Relaxed structures: amorphous SiO2/HfO2 with an oxide layer of 75% Bi and 25% Th

Each slab has the added oxide between SiO2 below and HfO2 above. Learned potentials melted, quenched and relaxed it. DFT then relaxed only its middle, for up to 12 steps.

A slab (Bi6Hf24O109Si24Th2), relaxed in r2SCAN:
165
Lattice="10.5 0 0 0 10.5 0 0 0 30" pbc="T T F"
O 3.533 9.895 5.34
O 1.272 0.677 5.429
O 3.287 2.171 5.396
O 3.229 7.18 5.69
O 9.991 2.781 5.783
Si 2.821 0.724 5.943
O 2.45 4.68 5.907
O 9.232 0.253 6.132
O 5.011 3.895 6.084
Si 0.002 1.269 6.19
O 7.404 2.807 6.24
Si 3.462 3.5 6.303
Si 3.416 8.642 6.371
Si 2.376 6.126 6.601
Si 8.826 3.444 6.711
O 8.62 5.064 6.81
O 0.836 6.633 6.763
Si 6.089 3.212 7.087
O 1.993 8.897 7.167
O 4.726 8.61 7.304
O 7.237 9.408 7.258
Si 8.752 9.887 7.432
O 3.221 0.674 7.55
O 6.768 6.92 7.504
O 9.786 8.64 7.604
O 0.48 1.343 7.75
Si 0.744 7.982 7.693
O 5.498 1.942 7.91
O 3.233 3.182 7.902
Si 7.53 5.58 7.926
Si 6.188 8.374 7.922
O 6.457 4.384 8.139
O 3.021 6.167 8.116
O 9.069 2.975 8.253
Si 3.953 1.817 8.451
O 8.807 0.345 8.751
Si 9.789 1.639 8.81
O 1.137 7.605 9.233
O 8.165 5.869 9.399
O 5.991 8.459 9.512
Si 2.413 6.624 9.55
O 4.02 1.739 10.039
O 10.199 1.794 10.354
O 1.786 5.402 10.397
O 3.615 7.34 10.358
Si 4.84 8.377 10.656
O 4.175 9.819 10.832
Si 7.756 5.381 10.898
O 1.942 0.609 10.979
O 6.124 5.245 11.04
O 8.447 3.949 11.185
Si 3.552 0.734 11.253
Si 0.842 1.643 11.506
O 3.707 4.334 11.694
Bi 7.752 2.099 11.8
O 1.385 3.128 11.797
Si 2.118 4.576 11.759
O 8.279 6.492 11.976
O 5.619 7.986 11.986
Si 5.226 4.492 12.174
O 5.976 3.043 12.465
O 3.868 1.213 12.726
O 0.132 0.976 12.8
O 1.56 5.405 13.028
Bi 1.067 7.433 13.3
Si 8.194 6.661 13.605
Si 5.659 8.396 13.56
O 8.231 2.556 13.735
O 5.321 5.055 13.669
O 5.646 9.988 13.816
O 9.662 7.134 14.139
O 7.081 7.748 14.084
O 4.356 7.725 14.239
Si 0.616 0.505 14.313
O 7.962 5.228 14.303
O 2.15 0.014 14.414
Hf 6.569 3.676 14.542
Hf 4.115 0.577 14.702
O 10.22 9.818 14.931
Bi 9.837 3.776 14.952
O 0.349 1.838 15.22
O 5.271 2.227 15.258
O 1.537 7.28 15.287
O 8.118 3.271 16.102
Th 3.632 7.088 16.216
O 4.615 9.701 16.239
O 5.86 4.658 16.32
O 3.05 1.817 16.372
O 3.202 4.96 16.451
Th 0.012 8.459 16.694
Hf 4.241 3.372 16.87
Bi 6.634 10.138 16.998
O 0.298 3.866 17.056
Bi 1.147 1.751 17.354
O 2.232 8.642 17.439
O 8.166 8.363 17.587
Hf 7.239 4.147 17.667
O 8.618 5.558 17.947
O 5.887 2.719 18.199
O 10.418 10.088 18.258
O 4.239 7.279 18.535
O 0.082 6.952 18.568
O 5.284 10.081 18.709
O 7.855 0.515 18.764
O 3.571 3.459 18.82
Hf 10.284 4.515 18.884
O 8.667 3.137 18.982
Hf 3.324 9.285 19
Hf 8.5 7.164 19.178
O 2.194 0.419 19.399
O 0.815 2.815 19.476
O 6.286 5.068 19.453
Si 8.26 1.746 19.72
O 1.517 5.205 20.029
Hf 5.403 3.26 20.129
O 6.83 7.703 20.06
Hf 0.422 10.248 20.137
Hf 5.122 6.665 20.17
O 1.786 8.621 20.314
Hf 2.435 3.412 20.402
O 9.438 5.663 20.543
Hf 0.741 6.97 20.496
Bi 6.481 9.917 20.454
O 6.923 1.986 20.632
O 9.618 8.513 20.633
O 9.466 1.255 20.714
O 4.388 8.621 20.784
O 3.967 2.006 20.875
O 4.085 4.967 20.864
O 5.469 3.401 22.447
O 5.47 6.902 22.443
O 5.468 10.403 22.446
O 0.221 3.395 22.463
O 0.221 6.898 22.464
O 0.219 10.394 22.461
O 2.943 3.401 22.645
O 2.941 6.901 22.64
O 2.941 10.398 22.642
O 8.195 3.404 22.652
O 8.197 6.905 22.652
O 8.193 10.407 22.653
Hf 4.06 1.65 22.928
Hf 9.311 1.653 22.947
Hf 4.059 5.153 22.927
Hf 9.312 5.153 22.948
Hf 4.059 8.65 22.925
Hf 9.311 8.656 22.946
Hf 1.48 3.397 24.042
Hf 6.721 3.404 24.035
Hf 1.479 6.898 24.042
Hf 6.721 6.905 24.032
Hf 1.479 10.396 24.04
Hf 6.72 10.406 24.035
O 0.189 1.647 24.416
O 5.43 1.657 24.403
O 0.184 5.146 24.421
O 5.428 5.158 24.401
O 0.184 8.654 24.419
O 5.429 8.655 24.399
O 2.631 1.647 24.459
O 7.871 1.657 24.47
O 2.627 5.152 24.46
O 7.869 5.155 24.465
O 2.628 8.645 24.46
O 7.869 8.657 24.465

A slab (Bi6Hf24O109Si24Th2), relaxed in r2SCAN:
165
Lattice="10.5 0 0 0 10.5 0 0 0 30" pbc="T T F"
O 6.418 1.572 5.472
O 6.151 4.342 5.498
O 4.098 6.416 5.473
O 1.29 6.825 5.518
O 8.534 3.008 5.645
O 9.166 7.465 5.618
O 7.341 9.453 5.779
O 0.769 2.7 6.044
Si 6.956 3.012 6.042
O 6.619 6.899 6.05
O 4.811 10.078 6.037
O 10.021 4.987 6.107
Si 5.498 5.743 6.106
Si 6.309 0.128 6.232
Si 10.364 6.546 6.248
Si 2.75 7.057 6.212
Si 7.791 7.989 6.332
O 2.774 8.665 6.443
O 2.642 0.963 6.502
Si 9.867 3.431 6.453
Si 3.431 10.082 6.866
Si 2.055 2.389 7
O 3.116 3.634 7.021
O 5.06 5.32 7.612
O 2.64 6.227 7.606
O 6.863 2.955 7.675
O 6.517 0.387 7.817
O 10.346 6.828 7.859
O 8.091 8.083 7.94
O 9.66 3.035 8.027
Si 3.524 4.917 7.965
O 3.594 10.123 8.473
O 1.585 2.335 8.559
Si 6.589 1.735 8.702
Si 9.029 7.041 8.779
O 10.416 0.401 8.907
Si 0.047 2.052 8.985
O 8.13 5.674 8.953
O 1.377 8.668 8.968
Si 2.883 9.116 9.509
O 5.205 1.805 9.59
O 3.621 5.077 9.61
O 7.732 1.911 9.848
O 3.766 7.852 9.882
Si 0.667 9.828 9.869
O 5.908 6.447 10.184
O 8.716 7.501 10.289
Si 7.51 6.302 10.408
Si 4.293 6.385 10.387
O 10.185 2.329 10.518
O 2.16 10.204 10.554
Si 8.7 1.978 11.144
O 10.364 9.324 11.138
Si 4.787 1.569 11.164
O 3.206 2.09 11.488
O 4.926 0.013 11.636
O 8.556 0.503 11.783
O 3.835 6.26 11.919
O 7.667 5.979 11.992
O 5.578 2.633 12.129
Si 9.294 9.674 12.29
O 8.608 2.997 12.378
O 8.192 8.571 12.521
Bi 1.989 0.835 12.9
Bi 3.939 3.581 13.08
Si 7.595 7.179 13.132
O 0.602 2.352 13.202
Si 3.239 6.902 13.347
O 6.055 7.637 13.34
O 1.649 6.673 13.391
O 3.512 8.539 13.5
Bi 5.334 9.585 13.564
Si 9.588 2.783 13.705
O 10.135 9.922 13.664
O 3.429 1.817 14.188
O 4.002 5.975 14.444
O 9.634 4.121 14.542
O 8.399 6.819 14.462
O 8.945 1.56 14.568
Si 9.479 0.106 15.052
Th 0.273 5.94 15.079
O 8.193 9.735 15.515
O 1.915 4.476 15.651
O 0.129 0.215 16.156
Hf 3.414 5.613 16.381
O 1.875 6.971 16.356
Bi 2.879 2.181 16.53
Bi 7.78 7.892 16.476
Bi 2.753 8.924 16.634
O 4.341 3.766 16.772
O 9.713 7.193 16.763
O 4.403 7.481 16.831
O 4.15 0.413 16.855
Th 10.026 0.36 18.451
O 0.824 2.312 18.479
O 3.425 5.589 18.544
O 0.824 8.902 18.464
O 8.592 8.861 18.463
O 5.943 2.075 18.628
O 8.708 2.271 18.607
O 0.73 5.491 18.609
O 5.944 5.611 18.588
O 5.936 9.098 18.596
O 3.441 2.142 18.703
O 8.727 5.503 18.682
O 3.398 9.056 18.68
Hf 4.805 0.358 18.891
Hf 4.858 3.826 18.915
Hf 10.075 7.214 18.881
Hf 4.828 7.343 18.938
Hf 10.032 3.859 19.084
Hf 7.383 2.066 20.145
O 1.034 0.34 20.216
Hf 2.097 2.097 20.194
Hf 2.141 5.565 20.16
Hf 7.377 5.592 20.163
Hf 2.064 9.061 20.201
Hf 7.381 9.093 20.155
O 6.273 0.325 20.39
O 6.299 3.839 20.381
O 1.016 7.293 20.403
O 6.29 7.346 20.4
O 8.778 0.284 20.503
O 0.994 3.831 20.526
O 3.553 0.328 20.577
O 3.569 3.881 20.569
O 3.557 7.3 20.577
O 8.833 7.341 20.575
O 8.802 3.824 20.674
O 2.412 2.078 22.273
O 7.662 2.078 22.276
O 2.412 5.58 22.273
O 7.662 5.579 22.276
O 2.413 9.078 22.273
O 7.663 9.076 22.275
O 4.941 2.077 22.471
O 10.19 2.075 22.476
O 4.941 5.576 22.47
O 10.19 5.574 22.474
O 4.941 9.077 22.47
O 10.191 9.075 22.473
Hf 3.83 0.328 22.758
Hf 9.079 0.323 22.76
Hf 3.829 3.828 22.756
Hf 9.078 3.824 22.761
Hf 3.828 7.327 22.756
Hf 9.078 7.324 22.761
Hf 1.166 2.074 23.86
Hf 6.415 2.076 23.861
Hf 1.166 5.574 23.86
Hf 6.415 5.576 23.861
Hf 1.167 9.073 23.86
Hf 6.414 9.076 23.86
O 2.463 0.326 24.23
O 7.712 0.325 24.233
O 2.461 3.826 24.229
O 7.711 3.828 24.234
O 2.462 7.327 24.232
O 7.711 7.327 24.235
O 0.021 0.323 24.286
O 5.27 0.327 24.282
O 0.02 3.825 24.288
O 5.27 3.828 24.284
O 0.022 7.324 24.285
O 5.27 7.327 24.282

A slab (Bi6Hf24O109Si24Th2), relaxed in r2SCAN:
165
Lattice="10.5 0 0 0 10.5 0 0 0 30" pbc="T T F"
O 5.259 4.156 5.426
O 2.559 4.74 5.357
O 4.433 6.752 5.37
O 10.474 4.151 5.694
Si 4.066 5.213 5.804
O 2.59 8.597 5.803
O 5.955 1.586 5.911
O 5.133 9.379 5.866
O 7.864 3.404 6.104
O 10.284 9.016 6.081
Si 4.122 8.143 6.209
Si 6.244 3.152 6.291
Si 1.242 4.993 6.308
O 0.971 6.608 6.34
O 7.634 10.082 6.368
Si 6.064 0.06 6.525
Si 1.165 8.214 6.511
Si 9.262 3.897 6.769
Si 8.955 9.348 7.007
O 3.843 5.244 7.403
O 9.126 5.378 7.41
O 8.441 7.936 7.581
O 5.896 3.523 7.837
O 4.256 7.725 7.808
O 1.379 4.453 7.86
O 5.434 0.229 8.024
O 9.848 2.943 7.983
O 1.408 8.662 8.044
O 6.817 6.023 8.184
O 9.446 10.3 8.221
Si 8.358 6.497 8.261
Si 3.867 6.323 8.597
Si 6.134 4.733 8.898
Si 0.545 3.571 8.957
O 2.519 6.644 9.339
Si 5.626 0.845 9.526
O 7.259 1.173 9.473
Si 1.663 8.002 9.514
Si 8.531 0.111 9.609
O 1.653 2.531 9.574
O 4.865 5.547 9.6
O 4.442 1.978 9.711
O 8.712 6.478 9.798
O 0.065 4.632 10.083
O 7.965 9.177 10.08
O 7.014 4.285 10.176
Bi 6.099 8.319 10.225
O 2.459 9.144 10.312
O 0.434 7.404 10.39
Si 3.017 2.289 10.479
Si 10.041 6.069 10.653
O 5.37 10.248 10.69
O 9.486 0.676 10.793
O 3.295 3.624 11.347
O 2.711 1.028 11.45
Si 2.338 9.985 11.702
Bi 7.341 5.317 12.034
O 6.599 7.248 11.978
O 9.401 5.864 12.112
O 2.542 6.139 12.094
O 0.771 9.817 12.167
Si 10.017 0.347 12.298
Si 2.678 4.602 12.49
O 0.149 1.705 12.875
O 1.196 4.057 12.862
O 3.177 9.235 12.858
O 8.9 10.304 13.343
Bi 2.079 7.594 13.653
Si 0.615 2.902 13.82
O 3.635 4.46 13.837
O 4.062 7.041 14.218
Bi 6.02 8.709 14.496
O 9.699 3.381 14.552
Si 4.305 5.57 14.855
O 1.676 2.614 14.985
O 5.868 5.191 15.024
O 5.753 0.208 15.182
Bi 7.024 3.447 15.155
Bi 8.849 0.164 15.441
O 0.398 10.313 15.685
O 7.903 8.82 15.77
O 0.635 5.205 15.855
Si 9.879 4.219 15.987
O 2.009 8.198 15.998
O 8.335 4.654 16.252
O 3.476 5.46 16.258
O 5.457 7.796 16.287
Hf 2.182 3.895 16.477
Si 1.599 9.691 16.517
O 3.074 10.382 16.582
Hf 4.819 0.805 16.807
O 6.566 2.273 16.865
O 3.714 2.582 17.036
O 10.445 3.156 17.103
Th 3.585 7.86 17.741
Th 7.149 7.988 17.959
O 5.387 9.628 18.038
O 1.306 9.431 18.136
O 9.013 9.208 18.441
O 2.105 4.124 18.488
O 9.02 6.6 18.593
O 8.785 1.313 18.654
O 5.296 6.73 18.668
O 1.724 6.791 18.668
O 5.149 1.369 18.825
O 1.726 1.599 18.914
Hf 7.002 2.457 18.873
Hf 0.053 7.928 18.998
Hf 10.389 2.615 19.07
Hf 3.561 2.73 19.18
O 5.552 3.841 19.199
O 8.428 3.784 19.234
O 3.451 9.356 19.834
O 6.988 9.262 20.093
Hf 5.232 10.313 20.141
Hf 1.794 0.015 20.169
Hf 1.865 5.38 20.175
Hf 8.908 5.417 20.224
Hf 8.761 10.403 20.153
O 0.158 4.171 20.293
Hf 5.156 5.495 20.257
O 0.1 9.305 20.46
O 7.024 1.318 20.624
O 3.472 4.139 20.579
O 3.52 1.278 20.72
O 10.415 1.308 20.689
O 7.063 6.221 20.664
O 3.501 6.628 20.708
O 0.062 6.657 20.687
O 1.776 0.125 22.339
O 5.274 0.126 22.339
O 8.777 0.126 22.339
O 1.774 5.377 22.337
O 5.275 5.377 22.338
O 8.776 5.376 22.336
O 1.775 2.651 22.531
O 5.275 2.652 22.533
O 8.773 2.652 22.531
O 1.774 7.903 22.529
O 5.275 7.903 22.532
O 8.774 7.902 22.531
Hf 0.023 1.537 22.821
Hf 3.524 1.536 22.822
Hf 7.024 1.537 22.822
Hf 0.024 6.787 22.819
Hf 3.524 6.788 22.82
Hf 7.024 6.788 22.82
Hf 1.775 4.123 23.92
Hf 5.275 4.123 23.921
Hf 8.775 4.124 23.92
Hf 1.775 9.373 23.921
Hf 5.276 9.373 23.922
Hf 8.776 9.373 23.922
O 0.025 0.167 24.296
O 3.525 0.167 24.297
O 7.024 0.166 24.296
O 0.024 2.976 24.343
O 3.525 2.976 24.346
O 7.024 2.975 24.349
O 0.024 5.417 24.294
O 3.524 5.417 24.294
O 7.027 5.416 24.294
O 0.025 8.225 24.345
O 3.524 8.225 24.346
O 7.025 8.225 24.348

A slab (Bi6Hf24O109Si24Th2), relaxed in r2SCAN:
165
Lattice="10.5 0 0 0 10.5 0 0 0 30" pbc="T T F"
O 8.712 0.802 5.47
O 3.571 0.845 5.637
O 0.924 1.578 5.584
O 3.072 6.178 5.625
O 9.361 3.34 5.712
O 2.744 3.464 5.725
O 8.337 8.736 5.911
O 6.132 10.405 5.868
Si 9.87 1.815 6.049
O 0.664 5.128 6.033
O 8.807 6.131 6.121
O 4.128 8.732 6.096
Si 2.43 1.911 6.154
Si 7.721 10.218 6.213
Si 2.249 4.91 6.274
Si 4.583 10.281 6.395
Si 9.651 4.77 6.455
Si 3.612 7.319 6.682
Si 8.448 7.494 6.951
O 4.711 6.505 7.56
O 7.008 7.413 7.645
O 9.931 1.533 7.653
O 2.352 7.602 7.691
O 2.51 1.845 7.781
O 7.852 10.403 7.826
O 2.392 4.998 7.899
O 4.439 0.126 7.998
O 9.295 4.494 8.028
O 9.434 7.773 8.229
O 7.606 2.42 8.322
O 6.715 4.896 8.41
Si 6.062 6.389 8.42
Si 8.604 1.15 8.507
Si 2.115 6.365 8.73
Si 3.667 1.329 8.799
Si 7.96 3.932 8.78
O 4.771 2.489 9.175
O 0.674 6.421 9.423
Si 9.898 7.345 9.684
O 8.978 1.053 10.035
O 5.847 6.716 9.994
O 2.895 0.805 10.126
O 3.068 6.347 10.053
O 8.288 3.997 10.392
O 8.777 6.493 10.434
O 10.158 8.668 10.575
Si 5.263 2.656 10.741
O 5.508 4.209 10.844
O 6.576 1.742 11.176
Si 5.714 5.727 11.28
Si 8.081 1.145 11.379
Si 8.528 5.25 11.452
Si 2.744 1.367 11.646
Si 3.028 6.721 11.641
O 3.104 8.346 11.748
O 8.074 10.04 11.746
O 4.055 2.333 11.791
O 1.312 2.105 11.95
Si 9.529 9.244 11.956
O 7.086 5.687 12.139
O 4.498 6.205 12.219
O 9.041 1.949 12.419
O 0.071 10.36 12.469
O 9.587 5.096 12.619
O 1.857 6.137 12.552
O 2.87 0.241 12.771
Si 0.067 1.445 12.797
O 9.295 8.1 13.049
Si 3.103 9.178 13.143
Bi 6.574 8.492 13.39
O 4.524 9.14 13.925
Th 0.17 6.515 14.055
O 1.907 8.605 14.094
O 0.286 1.628 14.385
O 7.426 10.064 14.475
O 6.593 7.268 15.03
Bi 5.881 0.791 15.321
Bi 5.296 4.424 15.374
O 10.25 4.537 15.701
O 7.444 4.993 15.73
Bi 1.381 3.239 15.832
Bi 9.565 0.306 15.855
O 7.811 1.918 15.922
O 9.191 6.959 15.862
O 1.566 6.58 16.002
Si 7.625 6.668 16.099
Bi 2.554 8.469 16.223
O 5.229 2.726 16.625
O 5.546 9.771 16.645
Hf 8.517 3.569 16.697
O 4.759 5.791 16.706
O 0.724 9.553 16.681
O 10.35 2.181 16.802
O 7.196 6.894 17.649
O 1.637 3.831 17.942
Th 0.477 6.047 18.015
O 7.083 3.958 18.189
O 1.858 7.961 18.359
O 9.517 0.593 18.513
O 6.819 0.817 18.508
O 9.555 4.079 18.451
O 1.567 0.739 18.621
O 4.269 0.805 18.559
Hf 5.535 5.976 18.602
O 4.585 7.785 18.601
O 9.695 7.841 18.564
Hf 5.529 9.688 18.622
Hf 5.596 2.471 18.786
O 4.48 4.221 18.758
Hf 0.38 2.348 18.898
Hf 0.45 9.5 18.881
O 1.898 5.901 19.817
O 7.127 9.22 19.839
Hf 8.167 0.653 20.029
O 7.054 5.952 20.049
Hf 8.36 7.597 20.044
Hf 3.082 7.739 20.044
Hf 2.97 0.742 20.108
Hf 3.013 4.238 20.084
Hf 8.202 4.221 20.051
O 7.064 2.519 20.304
O 1.822 2.59 20.303
O 1.839 9.43 20.378
O 4.353 2.417 20.529
O 9.586 2.402 20.482
O 9.577 5.906 20.469
O 4.341 6.025 20.51
O 4.356 9.528 20.474
O 9.586 9.484 20.542
O 3.193 0.715 22.173
O 8.446 0.71 22.172
O 3.194 4.203 22.164
O 8.448 4.221 22.163
O 3.199 7.692 22.17
O 8.451 7.72 22.162
O 0.472 0.711 22.378
O 5.718 0.713 22.367
O 0.471 4.214 22.365
O 5.723 4.212 22.351
O 0.478 7.715 22.362
O 5.724 7.708 22.353
Hf 4.603 5.958 22.648
Hf 9.858 5.966 22.649
Hf 4.602 2.463 22.654
Hf 9.859 2.464 22.656
Hf 4.61 9.457 22.651
Hf 9.859 9.461 22.661
Hf 7.187 4.216 23.744
Hf 7.192 7.712 23.744
Hf 1.943 0.71 23.761
Hf 7.19 0.713 23.752
Hf 1.943 4.21 23.753
Hf 1.942 7.706 23.755
O 3.233 2.463 24.13
O 8.479 2.47 24.118
O 3.232 5.949 24.124
O 8.479 5.97 24.115
O 3.234 9.454 24.118
O 8.482 9.463 24.127
O 0.792 2.464 24.186
O 6.04 2.469 24.177
O 0.789 5.964 24.182
O 6.038 5.963 24.173
O 0.794 9.456 24.191
O 6.043 9.459 24.175

A slab (Bi6Hf24O109Si24Th2), relaxed in r2SCAN:
165
Lattice="10.5 0 0 0 10.5 0 0 0 30" pbc="T T F"
O 4.519 5.859 5.39
O 6.736 7.377 5.529
O 4.384 8.617 5.492
O 4.951 3.143 5.725
O 5.227 0.574 5.927
O 8.844 5.83 5.868
Si 5.155 7.275 5.913
O 8.979 3.137 6.066
O 2.621 10.382 6.179
O 0.638 4.596 6.324
Si 4.517 4.554 6.381
Si 4.161 9.939 6.399
Si 8.043 7.101 6.464
O 9.036 8.365 6.526
O 8.569 0.456 6.573
O 1.422 2.11 6.634
Si 9.541 4.578 6.583
Si 5.426 1.963 6.742
Si 8.461 1.982 7.088
O 3.075 4.313 7.075
Si 1.598 0.597 7.215
Si 1.624 3.633 7.188
O 6.899 2.22 7.307
Si 9.264 9.726 7.363
O 0.322 10.137 7.407
O 5.689 4.797 7.488
O 5.017 7.252 7.54
O 7.51 6.721 7.962
O 4.37 9.854 8.038
O 4.508 1.939 8.096
O 9.303 4.631 8.217
Si 6.006 6.187 8.261
O 9.339 2.092 8.47
O 2.257 0.732 8.693
O 1.1 3.578 8.741
O 8.564 9.489 8.83
Si 3.866 0.668 8.879
Si 10.008 3.449 9.102
O 5.651 5.954 9.819
O 4.373 0.465 10.351
Bi 5.667 9.225 10.356
Si 9.133 9.248 10.388
O 9.83 3.825 10.643
O 9.872 7.82 10.747
O 10.352 10.298 10.758
O 4.321 7.773 11.094
Si 4.96 6.322 11.283
O 7.845 9.53 11.296
O 8.975 1.734 11.752
O 3.718 5.427 11.867
Si 10.251 0.754 12.038
Si 9.114 3.33 12.002
O 1.101 6.169 12.103
O 7.673 3.988 12.235
Si 10.233 7.078 12.168
O 1.089 1.646 12.284
O 6.217 6.193 12.315
O 5.388 9.794 12.316
O 8.927 6.201 12.501
Si 2.408 5.496 12.821
Si 7.534 5.484 12.927
Bi 6.926 0.429 13.071
O 2.111 3.955 13.242
O 10.065 3.488 13.32
O 0.023 8.104 13.39
O 9.856 0.06 13.457
Si 1.047 2.771 13.496
Bi 3.603 10.038 13.632
O 5.018 1.167 13.978
O 7.122 9.149 14.118
O 2.662 6.23 14.291
O 4.409 8.262 14.368
Si 10.364 9.332 14.43
O 7.534 5.252 14.501
O 1.216 2.078 14.913
Si 3.882 7.023 15.193
O 1.183 9.681 15.256
O 4.924 5.83 15.505
O 9.188 9.12 15.568
Si 7.541 9.412 15.632
O 3.568 0.133 15.855
O 7.293 0.507 15.944
Bi 5.035 1.664 16.083
Bi 8.956 2.128 16.392
Bi 6.819 5.771 16.38
O 10.402 6.85 16.464
Hf 1.793 0.905 16.56
Th 1.424 5.493 16.579
O 3.111 7.393 16.586
O 6.868 8.399 16.675
O 3.104 2.578 16.9
O 10.29 0.662 17.008
O 0.108 3.571 17.147
O 6.771 3.649 17.098
Th 10.266 8.731 17.803
O 1.959 9.768 18.093
O 2.64 4.968 18.311
O 8.279 9.923 18.418
O 4.975 9.552 18.528
O 5.2 7.009 18.553
O 1.478 7.215 18.62
O 8.482 7.32 18.621
Hf 3.349 8.214 18.565
O 1.569 1.681 18.672
O 5.062 1.729 18.657
O 8.569 2.188 18.655
Hf 6.777 8.551 18.78
Hf 3.222 3.046 18.904
Hf 6.607 3.087 19.036
Hf 0.028 3.052 19.117
O 10.074 4.959 19.422
O 4.825 4.063 19.626
O 7.168 4.81 19.866
O 10.351 9.842 19.989
Hf 8.552 0.476 20.125
O 1.672 3.789 20.13
Hf 1.502 5.821 20.129
Hf 1.626 0.259 20.18
Hf 4.965 0.32 20.177
Hf 5.264 5.898 20.195
Hf 8.664 6.16 20.189
O 3.248 9.564 20.335
O 6.78 9.843 20.402
O 3.369 6.8 20.5
O 3.337 1.688 20.64
O 6.879 1.847 20.663
O 10.248 1.779 20.7
O 6.819 7.204 20.665
O 10.414 7.041 20.762
O 1.598 0.59 22.341
O 5.091 0.588 22.342
O 8.585 0.587 22.343
O 1.595 5.846 22.316
O 5.088 5.841 22.32
O 8.587 5.842 22.317
O 1.595 3.116 22.526
O 5.09 3.114 22.536
O 8.591 3.113 22.531
O 1.597 8.373 22.514
O 5.1 8.371 22.517
O 8.595 8.371 22.515
Hf 3.342 1.998 22.828
Hf 6.84 2 22.829
Hf 10.343 2.002 22.823
Hf 3.347 7.253 22.796
Hf 6.845 7.253 22.798
Hf 10.346 7.256 22.794
Hf 1.594 4.594 23.905
Hf 5.091 4.594 23.912
Hf 8.592 4.594 23.907
Hf 1.598 9.832 23.918
Hf 5.098 9.832 23.921
Hf 8.595 9.832 23.92
O 3.344 0.626 24.302
O 6.84 0.628 24.303
O 10.344 0.627 24.293
O 3.339 3.444 24.348
O 6.843 3.446 24.346
O 10.345 3.446 24.341
O 3.34 5.886 24.273
O 6.84 5.886 24.275
O 10.342 5.886 24.266
O 3.348 8.682 24.332
O 6.849 8.683 24.337
O 10.347 8.684 24.332
